Relaxed structures: Fm-3m NbC(100) on Pm-3m LaSn3(100)

9 cells of NbC(100) on 4 of LaSn3(100), with [01-1] along [010]; the film is strained by +0.7% and +0.7% in the plane and +0.0% along its normal. The learned potential PET-MAD placed the film on the substrate, for up to three pairs of terminations. DFT then relaxed up to 6 Å on each side of the interface, with the rest of the substrate held and the rest of the film rigid, and the same atoms of each slab alone.

The interface (54 C, 12 La, 54 Nb and 36 Sn atoms), relaxed in r2SCAN+rVV10:
156
Lattice="9.5623 0 0 0 9.5623 0 0 0 40.32" pbc="T T F"
Sn 4.775 2.398 7.221
Sn 9.556 2.398 7.221
Sn 2.395 4.755 7.214
Sn 7.176 4.755 7.214
Sn 4.775 7.18 7.221
Sn 9.556 7.18 7.221
Sn 2.395 9.536 7.214
Sn 7.176 9.536 7.214
Sn 2.393 2.389 9.338
Sn 7.174 2.389 9.338
Sn 2.393 7.17 9.338
Sn 7.174 7.17 9.338
La 4.778 0 9.836
La 9.559 0 9.836
La 4.778 4.781 9.836
La 9.559 4.781 9.836
Sn 2.391 0 12.085
Sn 7.172 0 12.085
Sn 0 2.391 12.085
Sn 4.781 2.391 12.085
Sn 2.391 4.781 12.085
Sn 7.172 4.781 12.085
Sn 0 7.172 12.085
Sn 4.781 7.172 12.085
La 0 0 14.476
La 4.781 0 14.476
Sn 2.391 2.391 14.476
Sn 7.172 2.391 14.476
La 0 4.781 14.476
La 4.781 4.781 14.476
Sn 2.391 7.172 14.476
Sn 7.172 7.172 14.476
Sn 7.171 0.084 16.791
Sn 7.171 4.692 16.793
Sn 0.087 7.173 16.793
Sn 4.694 7.173 16.792
Sn 2.39 0.036 17.01
Sn 0.036 2.391 17.007
Sn 4.743 2.391 17.01
Sn 2.39 4.742 17.008
Sn 7.173 7.172 18.688
La 4.937 4.943 19.233
La 9.406 4.94 19.232
La 4.941 9.405 19.233
La 9.401 9.408 19.233
Sn 7.17 2.395 19.269
Sn 2.389 7.175 19.27
Sn 2.39 2.391 19.725
C 5.563 5.567 21.793
C 8.779 5.567 21.793
C 5.563 8.783 21.794
C 8.778 8.783 21.793
C 5.55 2.393 21.88
C 8.792 2.393 21.882
C 2.39 5.554 21.883
Nb 7.172 7.175 21.907
C 2.39 8.796 21.879
Nb 7.17 0.825 22.021
C 2.39 2.394 22.032
Nb 7.171 3.963 22.018
Nb 0.821 7.175 22.019
Nb 3.959 7.176 22.021
Nb 0.829 0.834 22.142
Nb 3.95 0.834 22.141
Nb 0.829 3.954 22.144
Nb 3.95 3.954 22.143
C 7.172 0.75 24.137
C 7.173 4.037 24.138
C 0.747 7.172 24.138
C 4.034 7.173 24.137
C 7.17 7.177 24.075
C 0.8 0.809 24.198
C 3.979 0.805 24.198
Nb 5.675 2.399 24.212
Nb 8.661 2.398 24.211
C 0.804 3.98 24.198
C 3.974 3.983 24.198
Nb 5.578 5.569 24.16
Nb 8.766 5.577 24.16
Nb 2.387 5.687 24.211
Nb 2.387 8.672 24.212
Nb 5.568 8.776 24.16
Nb 8.778 8.769 24.16
Nb 2.395 2.384 24.262
Nb 0.785 0.786 26.384
Nb 3.994 0.784 26.385
Nb 7.172 0.821 26.358
C 2.391 2.395 26.436
C 5.561 2.393 26.423
C 8.781 2.393 26.422
Nb 0.781 3.998 26.383
Nb 4 4.001 26.383
Nb 7.171 3.97 26.359
C 2.389 5.565 26.422
C 5.586 5.59 26.399
C 8.756 5.59 26.399
Nb 0.815 7.177 26.359
Nb 3.966 7.177 26.358
Nb 7.17 7.171 26.352
C 2.39 8.784 26.424
C 5.589 8.761 26.398
C 8.754 8.76 26.399
C 0.796 0.8 28.625
C 3.984 0.8 28.625
C 7.171 0.8 28.625
Nb 2.39 2.394 28.625
Nb 5.577 2.394 28.625
Nb 8.765 2.394 28.625
C 0.796 3.988 28.625
C 3.984 3.988 28.625
C 7.171 3.988 28.625
Nb 2.39 5.582 28.625
Nb 5.577 5.582 28.625
Nb 8.765 5.582 28.625
C 0.796 7.175 28.625
C 3.984 7.175 28.625
C 7.171 7.175 28.625
Nb 2.39 8.769 28.625
Nb 5.577 8.769 28.625
Nb 8.765 8.769 28.625
Nb 0.799 0.8 30.818
Nb 3.986 0.8 30.818
Nb 7.174 0.8 30.818
Nb 0.799 3.988 30.818
Nb 3.986 3.988 30.818
Nb 7.174 3.988 30.818
Nb 0.799 7.175 30.818
Nb 3.986 7.175 30.818
Nb 7.174 7.175 30.818
C 2.393 2.394 30.876
C 5.58 2.394 30.876
C 8.767 2.394 30.876
C 2.393 5.581 30.876
C 5.58 5.581 30.876
C 8.767 5.581 30.876
C 2.393 8.768 30.876
C 5.58 8.768 30.876
C 8.767 8.768 30.876
Nb 2.394 2.397 32.934
Nb 5.581 2.397 32.934
Nb 8.769 2.397 32.934
Nb 2.394 5.584 32.934
Nb 5.581 5.584 32.934
Nb 8.769 5.584 32.934
Nb 2.394 8.772 32.934
Nb 5.581 8.772 32.934
Nb 8.769 8.772 32.934
C 0.8 0.8 33.145
C 3.988 0.8 33.145
C 7.175 0.8 33.145
C 0.8 3.988 33.145
C 3.988 3.988 33.145
C 7.175 3.988 33.145
C 0.8 7.175 33.145
C 3.988 7.175 33.145
C 7.175 7.175 33.145

The strained slab of Fm-3m NbC(100) alone (54 C and 54 Nb atoms), relaxed in r2SCAN+rVV10:
108
Lattice="9.5623 0 0 0 9.5623 0 0 0 25.6" pbc="T T F"
C 2.388 2.398 7.207
C 5.575 2.398 7.207
C 8.762 2.398 7.207
C 2.388 5.585 7.207
C 5.575 5.585 7.207
C 8.762 5.585 7.207
C 2.388 8.773 7.207
C 5.575 8.773 7.207
C 8.762 8.773 7.207
Nb 0.794 0.804 7.391
Nb 3.981 0.804 7.391
Nb 7.169 0.804 7.391
Nb 0.794 3.992 7.391
Nb 3.981 3.992 7.391
Nb 7.169 3.992 7.391
Nb 0.794 7.179 7.391
Nb 3.981 7.179 7.391
Nb 7.169 7.179 7.391
C 0.794 0.804 9.452
C 3.981 0.804 9.452
C 7.168 0.804 9.452
Nb 2.388 2.398 9.527
Nb 5.575 2.398 9.527
Nb 8.762 2.398 9.527
C 0.794 3.992 9.452
C 3.981 3.992 9.452
C 7.168 3.992 9.452
Nb 2.388 5.585 9.527
Nb 5.575 5.585 9.527
Nb 8.762 5.585 9.527
C 0.794 7.179 9.452
C 3.981 7.179 9.452
C 7.168 7.179 9.452
Nb 2.388 8.773 9.527
Nb 5.575 8.773 9.527
Nb 8.762 8.773 9.527
Nb 0.793 0.804 11.666
Nb 3.98 0.804 11.666
Nb 7.168 0.804 11.666
C 2.387 2.398 11.717
C 5.574 2.398 11.717
C 8.761 2.398 11.717
Nb 0.793 3.991 11.666
Nb 3.98 3.991 11.666
Nb 7.168 3.991 11.666
C 2.387 5.585 11.717
C 5.574 5.585 11.717
C 8.761 5.585 11.717
Nb 0.793 7.179 11.666
Nb 3.98 7.179 11.666
Nb 7.168 7.179 11.666
C 2.387 8.773 11.717
C 5.574 8.773 11.717
C 8.761 8.773 11.717
C 0.793 0.804 13.925
C 3.981 0.804 13.925
C 7.168 0.804 13.925
Nb 2.387 2.398 13.925
Nb 5.574 2.398 13.925
Nb 8.762 2.398 13.925
C 0.793 3.992 13.925
C 3.981 3.992 13.925
C 7.168 3.992 13.925
Nb 2.387 5.585 13.925
Nb 5.574 5.585 13.925
Nb 8.762 5.585 13.925
C 0.793 7.179 13.925
C 3.981 7.179 13.925
C 7.168 7.179 13.925
Nb 2.387 8.773 13.925
Nb 5.574 8.773 13.925
Nb 8.762 8.773 13.925
Nb 0.796 0.804 16.118
Nb 3.983 0.804 16.118
Nb 7.171 0.804 16.118
Nb 0.796 3.992 16.118
Nb 3.983 3.992 16.118
Nb 7.171 3.992 16.118
Nb 0.796 7.179 16.118
Nb 3.983 7.179 16.118
Nb 7.171 7.179 16.118
C 2.389 2.397 16.176
C 5.577 2.397 16.176
C 8.764 2.397 16.176
C 2.389 5.585 16.176
C 5.577 5.585 16.176
C 8.764 5.585 16.176
C 2.389 8.772 16.176
C 5.577 8.772 16.176
C 8.764 8.772 16.176
Nb 2.391 2.401 18.234
Nb 5.578 2.401 18.234
Nb 8.766 2.401 18.234
Nb 2.391 5.588 18.234
Nb 5.578 5.588 18.234
Nb 8.766 5.588 18.234
Nb 2.391 8.775 18.234
Nb 5.578 8.775 18.234
Nb 8.766 8.775 18.234
C 0.797 0.804 18.445
C 3.985 0.804 18.445
C 7.172 0.804 18.445
C 0.797 3.992 18.445
C 3.985 3.992 18.445
C 7.172 3.992 18.445
C 0.797 7.179 18.445
C 3.985 7.179 18.445
C 7.172 7.179 18.445

The interface (54 C, 12 La, 54 Nb and 36 Sn atoms), relaxed in r2SCAN+rVV10:
156
Lattice="9.5623 0 0 0 9.5623 0 0 0 40.32" pbc="T T F"
La 4.77 0.001 7.374
La 9.551 0.001 7.374
Sn 2.377 2.389 7.373
Sn 7.159 2.389 7.373
La 4.77 4.783 7.374
La 9.551 4.783 7.374
Sn 2.377 7.17 7.373
Sn 7.159 7.17 7.373
Sn 2.391 0.004 9.63
Sn 7.172 0.004 9.63
Sn 0.001 2.393 9.632
Sn 4.782 2.393 9.632
Sn 2.391 4.785 9.63
Sn 7.172 4.785 9.63
Sn 0.001 7.175 9.632
Sn 4.782 7.175 9.632
La 0 0 11.969
La 4.781 0 11.969
Sn 2.391 2.391 11.969
Sn 7.172 2.391 11.969
La 0 4.781 11.969
La 4.781 4.781 11.969
Sn 2.391 7.172 11.969
Sn 7.172 7.172 11.969
Sn 2.391 0 14.359
Sn 7.172 0 14.359
Sn 0 2.391 14.359
Sn 4.781 2.391 14.359
Sn 2.391 4.781 14.359
Sn 7.172 4.781 14.359
Sn 0 7.172 14.359
Sn 4.781 7.172 14.359
Sn 7.171 2.39 16.58
Sn 2.391 7.175 16.558
Sn 2.391 2.392 16.731
Sn 7.171 7.173 16.731
La 0.009 4.793 16.775
La 4.773 4.794 16.774
La 0.01 9.556 16.77
La 4.77 9.555 16.769
Sn 7.17 0.147 19.091
Sn 4.934 2.389 19.092
Sn 9.405 2.39 19.094
Sn 7.172 4.618 19.095
Sn 2.393 0.16 19.478
Sn 2.394 4.567 19.486
Sn 4.957 7.182 19.481
Sn 9.364 7.183 19.484
C 2.386 0.782 21.741
C 2.386 3.987 21.749
C 5.565 7.164 21.744
C 8.771 7.163 21.746
C 5.564 0.777 21.879
C 8.77 0.774 21.876
C 5.556 3.987 21.873
C 8.778 3.99 21.872
C 2.383 7.155 21.923
Nb 0.731 2.384 21.984
Nb 4.043 2.384 21.989
Nb 7.164 2.373 22.021
Nb 7.168 5.509 21.977
Nb 0.783 5.56 22.035
Nb 3.991 5.558 22.033
Nb 0.778 8.772 22.028
Nb 3.996 8.774 22.025
Nb 7.168 8.822 21.993
Nb 2.371 0.787 24.148
C 0.779 2.398 24.11
C 4 2.39 24.11
C 7.161 2.357 24.102
Nb 2.381 3.918 24.143
C 0.81 5.57 24.117
C 3.953 5.563 24.119
C 7.175 5.568 24.11
Nb 5.597 7.127 24.147
Nb 8.72 7.137 24.144
Nb 2.406 7.224 24.144
C 0.774 8.736 24.12
C 3.998 8.751 24.12
C 7.168 8.781 24.11
Nb 5.525 0.772 24.159
Nb 8.822 0.795 24.161
Nb 5.605 4.02 24.163
Nb 8.731 3.987 24.163
Nb 0.756 2.385 26.322
Nb 4.015 2.37 26.322
Nb 7.179 2.404 26.315
C 2.392 3.966 26.348
Nb 7.172 5.531 26.323
Nb 0.799 5.579 26.315
Nb 3.971 5.599 26.316
Nb 0.83 8.749 26.318
Nb 3.956 8.745 26.318
Nb 7.16 8.787 26.32
C 2.386 0.812 26.361
C 5.577 0.786 26.368
C 8.762 0.776 26.37
C 5.556 3.981 26.374
C 8.777 3.987 26.375
C 2.38 7.151 26.365
C 5.591 7.165 26.356
C 8.751 7.17 26.351
Nb 2.387 0.789 28.581
Nb 5.574 0.789 28.581
Nb 8.761 0.789 28.581
C 0.793 2.383 28.581
C 3.98 2.383 28.581
C 7.168 2.383 28.581
Nb 2.387 3.977 28.581
Nb 5.574 3.977 28.581
Nb 8.761 3.977 28.581
C 0.793 5.571 28.581
C 3.98 5.571 28.581
C 7.168 5.571 28.581
Nb 2.387 7.164 28.581
Nb 5.574 7.164 28.581
Nb 8.761 7.164 28.581
C 0.793 8.758 28.581
C 3.98 8.758 28.581
C 7.168 8.758 28.581
C 2.389 0.789 30.832
C 5.577 0.789 30.832
C 8.764 0.789 30.832
Nb 0.795 2.383 30.774
Nb 3.983 2.383 30.774
Nb 7.17 2.383 30.774
C 2.389 3.976 30.832
C 5.577 3.976 30.832
C 8.764 3.976 30.832
Nb 0.795 5.571 30.774
Nb 3.983 5.571 30.774
Nb 7.17 5.571 30.774
C 2.389 7.164 30.832
C 5.577 7.164 30.832
C 8.764 7.164 30.832
Nb 0.795 8.758 30.774
Nb 3.983 8.758 30.774
Nb 7.17 8.758 30.774
Nb 2.391 0.792 32.89
Nb 5.578 0.792 32.89
Nb 8.765 0.792 32.89
Nb 2.391 3.979 32.89
Nb 5.578 3.979 32.89
Nb 8.765 3.979 32.89
Nb 2.391 7.167 32.89
Nb 5.578 7.167 32.89
Nb 8.765 7.167 32.89
C 0.797 2.383 33.101
C 3.985 2.383 33.101
C 7.172 2.383 33.101
C 0.797 5.57 33.101
C 3.985 5.57 33.101
C 7.172 5.57 33.101
C 0.797 8.758 33.101
C 3.985 8.758 33.101
C 7.172 8.758 33.101
